Relaxed crystal structures

Mn9CoAl10 (P4/m), relaxed in r2SCAN:
{"group": "P4/m", "cell": {"a": 6.182, "c": 7.17}, "sites": [["Co", "1a", 0, 0, 0], ["Mn", "1b", 0, 0, 0.5], ["Mn", "4j", 0.2001, 0.396, 0], ["Mn", "4k", 0.1994, 0.3977, 0.5], ["Al", "8l", 0.2992, 0.0992, 0.2482], ["Al", "2h", 0.5, 0.5, 0.2495]]}
